Relaxed surfaces of BaMg6Zn4 (P-6m2)

Miller indices refer to the conventional cell with roughly a = 7.8 Å, c = 4.6 Å. A slab's termination, or an adsorbate's site, needn't be the most stable one. Unless it was free, the lattice is the bulk crystal's, which may come from another functional.

A (11-20) slab (3 Ba, 18 Mg and 12 Zn atoms), relaxed in RPBE:
33
Lattice="4.63 0 0 0 13.8488 0 0 0 27.0048" pbc="T T F"
Mg 0 10.653 8.005
Mg 2.315 1.157 8.084
Zn 2.315 12.183 8.395
Zn 0 2.417 9.31
Mg 2.315 4.033 9.518
Ba 0 6.975 9.499
Zn 2.315 9.759 9.463
Mg 0 13.46 9.569
Mg 2.315 1.483 11.107
Mg 0 10.647 11.118
Zn 2.315 12.467 11.102
Mg 0 3.713 11.846
Zn 2.315 5.505 11.988
Mg 2.315 8.355 11.957
Ba 0 0.021 13.502
Zn 2.315 3.089 13.502
Mg 0 6.459 13.502
Zn 0 9.241 13.502
Mg 2.315 11.002 13.502
Zn 2.315 5.505 15.016
Mg 2.315 8.355 15.048
Mg 0 3.713 15.158
Mg 2.315 1.483 15.897
Mg 0 10.647 15.887
Zn 2.315 12.467 15.903
Mg 0 13.46 17.436
Mg 2.315 4.033 17.487
Ba 0 6.975 17.506
Zn 2.315 9.759 17.542
Zn 0 2.417 17.694
Zn 2.315 12.183 18.61
Mg 2.315 1.157 18.921
Mg 0 10.653 19

A (11-20) slab with Cl added as an adsorbate (6 Ba, 1 Cl, 36 Mg and 24 Zn atoms), relaxed in RPBE with the first 38 atoms held:
67
Lattice="9.26 0 0 0 13.8488 0 0 0 27.0048" pbc="T T F"
Mg 2.315 1.157 6.834
Mg 6.945 1.157 6.834
Mg 0 10.653 6.755
Mg 4.63 10.653 6.755
Zn 2.315 12.183 7.145
Zn 6.945 12.183 7.145
Zn 0 2.417 8.06
Zn 4.63 2.417 8.06
Ba 0 6.975 8.249
Ba 4.63 6.975 8.249
Zn 2.315 9.759 8.213
Zn 6.945 9.759 8.213
Mg 2.315 4.033 8.268
Mg 6.945 4.033 8.268
Mg 0 13.46 8.319
Mg 4.63 13.46 8.319
Mg 2.315 1.483 9.857
Mg 6.945 1.483 9.857
Mg 0 10.647 9.868
Mg 4.63 10.647 9.868
Zn 2.315 12.467 9.852
Zn 6.945 12.467 9.852
Mg 0 3.713 10.596
Mg 4.63 3.713 10.596
Zn 2.315 5.505 10.738
Zn 6.945 5.505 10.738
Mg 2.315 8.355 10.707
Mg 6.945 8.355 10.707
Ba 0 0.021 12.252
Ba 4.63 0.021 12.252
Zn 2.315 3.089 12.252
Zn 6.945 3.089 12.252
Mg 0 6.459 12.252
Mg 4.63 6.459 12.252
Zn 0 9.241 12.252
Zn 4.63 9.241 12.252
Mg 2.315 11.002 12.252
Mg 6.945 11.002 12.252
Zn 2.315 5.484 13.779
Zn 6.945 5.512 13.777
Mg 2.315 8.34 13.806
Mg 6.945 8.342 13.827
Mg 0.008 3.735 13.935
Mg 4.622 3.735 13.935
Mg 4.648 10.625 14.642
Mg 9.242 10.625 14.642
Mg 2.315 1.48 14.661
Mg 6.945 1.456 14.656
Zn 2.315 12.442 14.682
Zn 6.945 12.433 14.683
Mg 6.945 4.015 16.215
Zn 2.315 9.827 16.241
Mg 4.632 13.407 16.23
Mg 9.258 13.407 16.23
Mg 2.315 3.999 16.316
Ba 0.048 6.952 16.321
Ba 4.582 6.952 16.321
Zn 6.945 9.746 16.317
Zn 4.645 2.355 16.416
Zn 9.245 2.355 16.416
Zn 2.315 12.165 17.436
Zn 6.945 12.161 17.405
Mg 2.315 1.092 17.68
Mg 6.945 1.123 17.673
Mg 0 10.638 17.779
Mg 4.63 10.638 17.779
Cl 2.315 5.711 18.137

A (11-20) slab with OH added as an adsorbate (6 Ba, 1 H, 36 Mg, 1 O and 24 Zn atoms), relaxed in RPBE with the first 38 atoms held:
68
Lattice="9.26 0 0 0 13.8488 0 0 0 27.0048" pbc="T T F"
Mg 2.315 1.157 6.834
Mg 6.945 1.157 6.834
Mg 0 10.653 6.755
Mg 4.63 10.653 6.755
Zn 2.315 12.183 7.145
Zn 6.945 12.183 7.145
Zn 0 2.417 8.06
Zn 4.63 2.417 8.06
Ba 0 6.975 8.249
Ba 4.63 6.975 8.249
Zn 2.315 9.759 8.213
Zn 6.945 9.759 8.213
Mg 2.315 4.033 8.268
Mg 6.945 4.033 8.268
Mg 0 13.46 8.319
Mg 4.63 13.46 8.319
Mg 2.315 1.483 9.857
Mg 6.945 1.483 9.857
Mg 0 10.647 9.868
Mg 4.63 10.647 9.868
Zn 2.315 12.467 9.852
Zn 6.945 12.467 9.852
Mg 0 3.713 10.596
Mg 4.63 3.713 10.596
Zn 2.315 5.505 10.738
Zn 6.945 5.505 10.738
Mg 2.315 8.355 10.707
Mg 6.945 8.355 10.707
Ba 0 0.021 12.252
Ba 4.63 0.021 12.252
Zn 2.315 3.089 12.252
Zn 6.945 3.089 12.252
Mg 0 6.459 12.252
Mg 4.63 6.459 12.252
Zn 0 9.241 12.252
Zn 4.63 9.241 12.252
Mg 2.315 11.002 12.252
Mg 6.945 11.002 12.252
Zn 2.316 5.476 13.711
Zn 6.945 5.507 13.778
Mg 2.315 8.343 13.796
Mg 6.945 8.332 13.843
Mg 0.005 3.734 13.937
Mg 4.625 3.733 13.937
Mg 4.656 10.63 14.639
Mg 9.234 10.63 14.639
Mg 2.315 1.502 14.675
Mg 6.945 1.473 14.664
Zn 2.315 12.448 14.689
Zn 6.945 12.445 14.685
Mg 6.945 4.039 16.24
Zn 2.315 9.842 16.228
Mg 4.632 13.424 16.239
Mg 9.258 13.424 16.239
Mg 2.316 4.048 16.325
Ba 0.118 6.928 16.348
Zn 6.945 9.735 16.329
Zn 4.644 2.38 16.437
Zn 9.246 2.381 16.436
Ba 4.512 6.931 16.351
Zn 2.315 12.187 17.444
Zn 6.945 12.16 17.407
O 2.315 5.715 17.484
Mg 2.315 1.127 17.694
Mg 6.945 1.134 17.68
Mg 0.007 10.64 17.771
Mg 4.623 10.639 17.771
H 2.315 5.527 18.436

A (11-20) slab with OH added as an adsorbate (6 Ba, 1 H, 36 Mg, 1 O and 24 Zn atoms), relaxed in RPBE with the first 38 atoms held:
68
Lattice="9.26 0 0 0 13.8488 0 0 0 27.0048" pbc="T T F"
Mg 2.315 1.157 6.834
Mg 6.945 1.157 6.834
Mg 0 10.653 6.755
Mg 4.63 10.653 6.755
Zn 2.315 12.183 7.145
Zn 6.945 12.183 7.145
Zn 0 2.417 8.06
Zn 4.63 2.417 8.06
Ba 0 6.975 8.249
Ba 4.63 6.975 8.249
Zn 2.315 9.759 8.213
Zn 6.945 9.759 8.213
Mg 2.315 4.033 8.268
Mg 6.945 4.033 8.268
Mg 0 13.46 8.319
Mg 4.63 13.46 8.319
Mg 2.315 1.483 9.857
Mg 6.945 1.483 9.857
Mg 0 10.647 9.868
Mg 4.63 10.647 9.868
Zn 2.315 12.467 9.852
Zn 6.945 12.467 9.852
Mg 0 3.713 10.596
Mg 4.63 3.713 10.596
Zn 2.315 5.505 10.738
Zn 6.945 5.505 10.738
Mg 2.315 8.355 10.707
Mg 6.945 8.355 10.707
Ba 0 0.021 12.252
Ba 4.63 0.021 12.252
Zn 2.315 3.089 12.252
Zn 6.945 3.089 12.252
Mg 0 6.459 12.252
Mg 4.63 6.459 12.252
Zn 0 9.241 12.252
Zn 4.63 9.241 12.252
Mg 2.315 11.002 12.252
Mg 6.945 11.002 12.252
Zn 2.321 5.494 13.785
Zn 6.94 5.494 13.784
Mg 2.276 8.334 13.809
Mg 6.984 8.333 13.81
Mg 0 3.722 13.929
Mg 4.63 3.722 13.923
Mg 4.631 10.67 14.591
Mg 2.318 1.454 14.658
Mg 6.942 1.456 14.659
Mg 9.259 10.632 14.685
Zn 2.316 12.465 14.671
Zn 6.944 12.465 14.673
Mg 2.314 3.999 16.245
Mg 6.946 4.002 16.247
Ba 4.629 6.967 16.221
Zn 2.372 9.856 16.179
Zn 6.888 9.85 16.182
Mg 4.63 13.391 16.242
Mg 0.001 13.349 16.297
Zn 0 2.349 16.453
Zn 4.631 2.364 16.453
Ba 0.004 7.002 16.512
Zn 2.269 12.104 17.451
Zn 6.993 12.102 17.45
Mg 2.317 1.084 17.675
Mg 6.943 1.084 17.675
Mg 4.629 10.622 17.769
Mg 0.001 10.33 17.947
O 0.004 8.473 18.627
H 9.212 8.281 19.574
